Relaxed surfaces of Mn2P2Li2SNa2 (I4mm)

Miller indices refer to the conventional cell with roughly a = 4.1 Å, c = 19.1 Å. A slab's termination, or an adsorbate's site, needn't be the most stable one. Unless it was free, the lattice is the bulk crystal's, which may come from another functional.

A (001) slab (4 Li, 4 Mn, 4 Na, 4 P and 2 S atoms), relaxed in r2SCAN with the first 8 atoms held:
18
Lattice="4.0467 0 0 0 4.0467 0 0 0 32.1651" pbc="T T F"
Li 2.023 0 12.827
Li 0 2.023 12.827
S 2.023 2.023 14.251
Na 0 0 15.124
Na 2.023 2.023 17.041
P 0 0 18.113
Mn 2.023 0 19.512
Mn 0 2.023 19.512
Na 0 0 7.453
P 2.023 2.023 8.462
Mn 2.023 0 9.876
Mn 0 2.023 9.876
P 0 0 11.249
P 2.023 2.023 20.886
Li 2.023 0 22.46
Li 0 2.023 22.46
S 0 0 23.905
Na 2.023 2.023 24.689

A (100) slab (12 Li, 12 Mn, 12 Na, 12 P and 6 S atoms), relaxed in r2SCAN:
54
Lattice="4.0467 0 0 0 19.2628 0 0 0 24.9368" pbc="T T F"
P 0 10.972 7.273
Li 2.023 3.282 7.354
Li 2.023 12.423 7.418
Na 0 6.99 7.464
Mn 2.023 9.759 7.51
Na 0 15.113 7.595
P 0 17.856 7.588
Mn 2.023 19.057 7.638
S 0 4.388 7.692
S 2.023 13.984 9.228
P 2.023 8.186 9.313
Mn 0 9.596 9.314
Li 0 12.525 9.31
Mn 0 0.014 9.532
P 2.023 1.376 9.507
Li 0 2.92 9.524
Na 2.023 5.155 9.526
Na 2.023 16.804 9.582
Mn 2.023 9.61 11.344
P 0 10.982 11.332
Li 2.023 12.543 11.33
Na 0 7.124 11.426
Mn 2.023 0 11.546
Na 0 14.859 11.455
Li 2.023 2.907 11.555
S 0 4.34 11.643
P 0 17.86 11.59
P 2.023 8.228 13.347
S 2.023 13.971 13.294
Mn 0 9.631 13.391
Li 0 12.538 13.382
Na 2.023 5.227 13.482
Na 2.023 16.756 13.51
P 2.023 1.351 13.605
Li 0 2.912 13.607
Mn 0 19.242 13.593
Na 0 7.173 15.355
Mn 2.023 9.645 15.405
P 0 11.007 15.43
Li 2.023 12.551 15.413
Na 0 14.787 15.41
Li 2.023 2.894 15.627
P 0 17.817 15.624
Mn 2.023 19.227 15.622
S 0 4.352 15.709
S 2.023 14.02 17.244
Na 2.023 5.481 17.342
P 2.023 8.225 17.348
Mn 0 9.426 17.299
Mn 0 0.128 17.427
Li 0 2.792 17.518
Na 2.023 16.621 17.472
Li 0 12.913 17.582
P 2.023 1.34 17.664

A (107) slab (10 Li, 10 Mn, 10 Na, 10 P and 5 S atoms), relaxed in r2SCAN with the first 16 atoms held:
45
Lattice="4.0467 0 0 -2.0234 17.128 0 0 0 26.4172" pbc="T T F"
Na 2.023 4.616 11.765
P 2.023 9.643 11.961
Mn 2.023 12.103 11.98
Li 2.023 17.106 12.141
S 0 2.452 12.181
Na 0 7.368 12.213
Mn 0 10.43 13.118
P 0 12.877 13.118
Li 0 15.433 13.279
Na 2.023 1.27 14.04
P 2.023 6.297 14.237
Mn 2.023 8.757 14.255
Li 2.023 13.76 14.417
Na 0 4.021 14.488
S 2.023 16.234 14.456
P 0 9.531 15.394
P 2.023 16.306 7.491
Na 0 14.178 7.629
Mn 0 1.548 7.657
P 2.023 2.458 8.554
Mn 0 17.116 8.571
Li 2.023 4.898 8.692
P 2.023 13.009 9.699
S 0 5.842 9.81
Na 2.023 7.682 9.777
Mn 2.023 15.483 9.761
Li 0 3.3 9.858
Na 0 10.91 9.966
Mn 0 13.811 10.856
P 0 16.236 10.894
Li 2.023 1.643 10.97
Mn 0 7.085 15.404
Li 0 12.059 15.579
Na 0 14.817 16.264
Na 0 0.909 16.568
P 2.023 2.92 16.617
Mn 2.023 5.427 16.564
Li 2.023 10.447 16.692
S 2.023 12.93 16.715
Mn 0 3.825 17.567
P 0 6.203 17.698
Li 0 8.836 17.937
Na 0 11.583 18.711
Li 2.023 7.31 18.895
S 2.023 9.64 18.881

A (103) slab (8 Li, 8 Mn, 8 Na, 8 P and 4 S atoms), relaxed in r2SCAN with the first 14 atoms held:
36
Lattice="4.0467 0 0 -2.0234 11.3846 0 0 0 27.8248" pbc="T T F"
Mn 2.023 3.825 11.461
S 2.023 8.601 12.08
P 0 4.989 12.195
P 2.023 1.562 12.427
Li 2.023 6.318 13.033
Mn 0 2.746 13.173
Na 2.023 10.962 13.568
Na 0 8.26 14.257
Li 0 5.239 14.744
Mn 2.023 1.667 14.885
S 2.023 6.443 15.503
P 0 2.831 15.619
P 0 10.789 15.851
Li 2.023 4.16 16.456
Na 2.023 1.135 7.727
Li 0 9.496 7.928
Mn 2.023 5.956 8.276
S 2.023 10.76 8.554
P 0 7.134 8.736
P 2.023 3.677 9.019
Li 2.023 8.468 9.602
Mn 0 4.86 9.719
Na 0 1.724 10.206
Na 0 10.376 10.886
Li 0 7.359 11.289
Mn 0 0.593 16.613
Na 2.023 8.809 16.936
Na 0 6.096 17.642
Li 0 3.19 18.243
Mn 0 10.898 18.332
S 2.023 4.34 18.855
P 0 0.693 19.07
P 0 8.627 19.36
Li 2.023 2.112 19.701
Mn 2.023 9.814 19.87
Na 2.023 6.676 20.205
